Relaxed structures: Fm-3m LiF(100) on P-3m1 SrZn2P2(10-11)

8 cells of LiF(100) on 2 of SrZn2P2(10-11), with [001] along [1-210]; the film is strained by +2.6% and −0.3% in the plane and −0.5% along its normal. The learned potential PET-MAD placed the film on the substrate, for up to three pairs of terminations. DFT then relaxed up to 6 Å on each side of the interface, with the rest of the substrate held and the rest of the film rigid, and the same atoms of each slab alone.

The interface (72 F, 72 Li, 28 P, 14 Sr and 28 Zn atoms), relaxed in r2SCAN+rVV10:
214
Lattice="4.0681 0 0 0 15.8147 0 0 0 51.84" pbc="T T F"
Zn 4.067 2.962 6.792
Zn 2.033 10.869 6.792
P 2.033 4.123 6.973
P 4.067 12.03 6.973
Sr 4.064 6.363 7.123
Sr 2.03 14.27 7.123
P 4.064 0.695 7.336
P 2.03 8.602 7.336
Zn 2.031 1.736 8.22
Zn 4.065 9.643 8.22
Zn 2.035 4.534 9.405
Zn 0.001 12.442 9.405
P 4.067 5.69 10.125
P 2.033 13.597 10.125
Sr 4.065 0.041 10.346
Sr 2.031 7.949 10.346
P 2.031 2.311 10.555
P 4.066 10.218 10.555
Zn 0 3.449 11.264
Zn 2.034 11.357 11.264
Zn 0 6.146 12.545
Zn 2.034 14.053 12.545
P 2.034 7.266 13.3
P 0 15.174 13.3
Sr 2.034 1.629 13.482
Sr 0 9.536 13.482
P 0 3.899 13.664
P 2.034 11.806 13.664
Zn 2.034 5.019 14.418
Zn 0 12.927 14.418
Zn 2.034 7.715 15.7
Zn 0 15.623 15.7
P 2.034 0.928 16.454
P 0 8.836 16.454
Sr 0 3.198 16.636
Sr 2.034 11.106 16.636
P 2.034 5.468 16.818
P 0 13.376 16.818
Zn 0 6.589 17.572
Zn 2.034 14.496 17.572
Zn 2.034 1.378 18.854
Zn 0 9.285 18.854
P 0 2.498 19.608
P 2.034 10.405 19.608
Sr 2.034 4.768 19.79
Sr 0 12.675 19.79
P 0 7.038 19.972
P 2.034 14.945 19.972
Zn 0 0.251 20.726
Zn 2.034 8.158 20.726
Zn 4.067 2.935 22.012
Zn 2.034 10.825 22.009
P 2.033 4.071 22.736
P 4.067 11.965 22.716
Sr 2.033 14.271 22.912
Sr 4.067 6.345 22.957
P 4.066 0.693 23.153
P 2.033 8.584 23.162
Zn 2.031 1.822 23.864
Zn 4.067 9.697 23.854
Zn 4.067 12.6 25.011
Zn 2.032 4.642 25.08
P 2.033 13.581 25.917
P 4.066 5.655 25.985
P 4.067 10.146 26.243
Sr 4.064 15.798 26.245
P 2.029 2.231 26.266
Sr 2.036 7.926 26.328
Zn 2.034 11.293 26.287
Zn 4.063 3.377 26.5
F 4.032 15.242 28.89
Li 4.027 5.352 28.991
Li 1.996 3.308 29.135
F 1.994 9.165 29.09
Li 4.029 9.301 29.135
F 4.03 3.325 29.155
F 1.995 5.34 29.197
F 4.024 7.312 29.17
Li 4.021 13.162 29.194
F 1.993 1.302 29.323
Li 4.023 1.39 29.326
F 4.024 11.243 29.316
Li 1.987 11.253 29.313
F 1.991 13.207 29.314
Li 1.988 15.154 29.255
Li 1.984 7.233 29.42
F 4.026 1.329 31.229
Li 1.991 1.359 31.225
F 1.993 3.327 31.204
Li 4.03 3.369 31.199
Li 1.994 5.266 31.169
F 4.027 5.313 31.206
Li 4.027 7.265 31.218
Li 1.993 9.246 31.24
F 4.026 9.235 31.211
F 1.99 11.2 31.241
Li 4.024 11.22 31.226
Li 1.989 13.205 31.224
F 4.025 13.248 31.223
F 1.992 15.18 31.218
F 1.99 7.282 31.253
Li 4.024 15.181 31.279
F 1.992 1.345 33.205
Li 4.024 1.359 33.212
Li 1.991 3.33 33.203
F 4.026 3.322 33.196
F 1.992 5.292 33.204
Li 4.025 5.3 33.199
Li 1.991 7.26 33.216
F 4.025 7.273 33.211
F 1.992 9.248 33.212
Li 4.023 9.24 33.211
Li 1.99 11.222 33.214
F 4.025 11.229 33.204
F 1.992 13.205 33.207
Li 4.023 13.2 33.21
Li 1.991 15.183 33.217
F 4.026 15.186 33.216
Li 1.991 1.342 35.188
F 4.025 1.342 35.188
F 1.991 3.319 35.188
Li 4.025 3.319 35.188
Li 1.991 5.296 35.188
F 4.025 5.296 35.188
F 1.991 7.273 35.188
Li 4.025 7.273 35.188
Li 1.991 9.249 35.188
F 4.025 9.249 35.188
F 1.991 11.226 35.188
Li 4.025 11.226 35.188
Li 1.991 13.203 35.188
F 4.025 13.203 35.188
F 1.991 15.18 35.188
Li 4.025 15.18 35.188
F 1.991 1.342 37.162
Li 4.025 1.342 37.162
Li 1.991 3.319 37.162
F 4.025 3.319 37.162
F 1.991 5.296 37.162
Li 4.025 5.296 37.162
Li 1.991 7.273 37.162
F 4.025 7.273 37.162
F 1.991 9.249 37.162
Li 4.025 9.249 37.162
Li 1.991 11.226 37.162
F 4.025 11.226 37.162
F 1.991 13.203 37.162
Li 4.025 13.203 37.162
Li 1.991 15.18 37.162
F 4.025 15.18 37.162
Li 1.991 1.342 39.136
F 4.025 1.342 39.136
F 1.991 3.319 39.136
Li 4.025 3.319 39.136
Li 1.991 5.296 39.136
F 4.025 5.296 39.136
F 1.991 7.273 39.136
Li 4.025 7.273 39.136
Li 1.991 9.249 39.136
F 4.025 9.249 39.136
F 1.991 11.226 39.136
Li 4.025 11.226 39.136
Li 1.991 13.203 39.136
F 4.025 13.203 39.136
F 1.991 15.18 39.136
Li 4.025 15.18 39.136
F 1.991 1.342 41.109
Li 4.025 1.342 41.109
Li 1.991 3.319 41.109
F 4.025 3.319 41.109
F 1.991 5.296 41.109
Li 4.025 5.296 41.109
Li 1.991 7.273 41.109
F 4.025 7.273 41.109
F 1.991 9.249 41.109
Li 4.025 9.249 41.109
Li 1.991 11.226 41.109
F 4.025 11.226 41.109
F 1.991 13.203 41.109
Li 4.025 13.203 41.109
Li 1.991 15.18 41.109
F 4.025 15.18 41.109
Li 1.999 1.343 43.097
F 4.026 1.342 43.085
F 1.992 3.319 43.085
Li 4.033 3.32 43.097
Li 1.999 5.297 43.097
F 4.026 5.296 43.085
F 1.992 7.273 43.085
Li 4.033 7.274 43.097
F 4.026 9.249 43.085
Li 1.999 9.251 43.097
F 1.992 11.226 43.085
Li 4.033 11.227 43.097
Li 1.999 13.204 43.097
F 4.026 13.203 43.085
F 1.992 15.18 43.085
Li 4.033 15.181 43.097
Li 4.029 1.34 45.019
Li 1.995 3.317 45.019
Li 4.029 5.294 45.019
Li 1.995 7.271 45.019
Li 4.029 9.248 45.019
Li 1.995 11.225 45.019
Li 4.029 13.201 45.019
Li 1.995 15.178 45.019
F 1.994 1.343 45.1
F 4.028 3.32 45.1
F 1.994 5.296 45.1
F 4.028 7.273 45.1
F 1.994 9.25 45.1
F 4.028 11.227 45.1
F 1.994 13.204 45.1
F 4.028 15.181 45.1

The strained slab of Fm-3m LiF(100) alone (72 F and 72 Li atoms), relaxed in r2SCAN+rVV10:
144
Lattice="4.0681 0 0 0 15.8147 0 0 0 30.24" pbc="T T F"
F 1.988 1.329 7.196
F 4.022 3.306 7.196
F 1.988 5.283 7.196
F 4.022 7.261 7.196
F 1.988 9.238 7.196
F 4.022 11.215 7.195
F 1.988 13.191 7.195
F 4.022 15.168 7.195
Li 4.024 1.327 7.255
Li 1.989 3.304 7.255
Li 4.022 5.282 7.256
Li 1.988 7.259 7.255
Li 4.021 9.236 7.255
Li 1.988 11.214 7.255
Li 4.023 13.19 7.255
Li 1.989 15.166 7.255
Li 1.988 1.329 9.182
F 4.022 1.33 9.196
F 1.988 3.307 9.195
Li 4.022 3.307 9.184
Li 1.988 5.282 9.181
F 4.022 5.283 9.195
F 1.988 7.261 9.195
Li 4.021 7.261 9.182
Li 1.987 9.238 9.183
F 4.022 9.238 9.195
F 1.988 11.215 9.195
Li 4.022 11.213 9.183
Li 1.987 13.191 9.183
F 4.022 13.191 9.195
F 1.988 15.168 9.196
Li 4.021 15.166 9.186
F 1.987 1.331 11.17
Li 4.021 1.33 11.17
Li 1.987 3.307 11.171
F 4.021 3.308 11.17
F 1.988 5.284 11.17
Li 4.02 5.284 11.171
Li 1.986 7.259 11.17
F 4.021 7.261 11.17
F 1.988 9.238 11.17
Li 4.019 9.237 11.171
Li 1.985 11.215 11.17
F 4.022 11.215 11.17
F 1.988 13.191 11.17
Li 4.02 13.19 11.171
Li 1.986 15.168 11.171
F 4.021 15.168 11.17
Li 1.986 1.331 13.148
F 4.02 1.331 13.148
F 1.986 3.308 13.148
Li 4.02 3.308 13.148
Li 1.986 5.285 13.148
F 4.02 5.285 13.148
F 1.986 7.262 13.148
Li 4.02 7.262 13.148
Li 1.986 9.238 13.148
F 4.02 9.238 13.148
F 1.986 11.215 13.148
Li 4.02 11.215 13.148
Li 1.986 13.192 13.148
F 4.02 13.192 13.148
F 1.986 15.169 13.148
Li 4.02 15.169 13.148
F 1.986 1.331 15.122
Li 4.02 1.331 15.122
Li 1.986 3.308 15.122
F 4.02 3.308 15.122
F 1.986 5.285 15.122
Li 4.02 5.285 15.122
Li 1.986 7.262 15.122
F 4.02 7.262 15.122
F 1.986 9.238 15.122
Li 4.02 9.238 15.122
Li 1.986 11.215 15.122
F 4.02 11.215 15.122
F 1.986 13.192 15.122
Li 4.02 13.192 15.122
Li 1.986 15.169 15.122
F 4.02 15.169 15.122
Li 1.986 1.331 17.095
F 4.02 1.331 17.095
F 1.986 3.308 17.095
Li 4.02 3.308 17.095
Li 1.986 5.285 17.095
F 4.02 5.285 17.095
F 1.986 7.262 17.095
Li 4.02 7.262 17.095
Li 1.986 9.238 17.095
F 4.02 9.238 17.095
F 1.986 11.215 17.095
Li 4.02 11.215 17.095
Li 1.986 13.192 17.095
F 4.02 13.192 17.095
F 1.986 15.169 17.095
Li 4.02 15.169 17.095
F 1.986 1.331 19.069
Li 4.02 1.331 19.069
Li 1.986 3.308 19.069
F 4.02 3.308 19.069
F 1.986 5.285 19.069
Li 4.02 5.285 19.069
Li 1.986 7.262 19.069
F 4.02 7.262 19.069
F 1.986 9.238 19.069
Li 4.02 9.238 19.069
Li 1.986 11.215 19.069
F 4.02 11.215 19.069
F 1.986 13.192 19.069
Li 4.02 13.192 19.069
Li 1.986 15.169 19.069
F 4.02 15.169 19.069
F 4.021 1.331 21.045
F 1.987 3.308 21.045
F 4.021 5.285 21.045
F 1.987 7.261 21.045
F 4.021 9.238 21.045
F 1.987 11.215 21.045
F 4.021 13.192 21.045
F 1.987 15.169 21.045
Li 1.994 1.332 21.057
Li 4.028 3.309 21.057
Li 1.994 5.286 21.057
Li 4.028 7.263 21.057
Li 1.994 9.239 21.057
Li 4.028 11.216 21.057
Li 1.994 13.193 21.057
Li 4.028 15.17 21.057
Li 4.024 1.329 22.979
Li 1.99 3.306 22.979
Li 4.024 5.283 22.979
Li 1.99 7.26 22.979
Li 4.024 9.237 22.979
Li 1.99 11.213 22.979
Li 4.024 13.19 22.979
Li 1.99 15.167 22.979
F 1.989 1.332 23.06
F 4.023 3.308 23.06
F 1.989 5.285 23.06
F 4.023 7.262 23.06
F 1.989 9.239 23.06
F 4.023 11.216 23.06
F 1.989 13.193 23.06
F 4.023 15.17 23.06
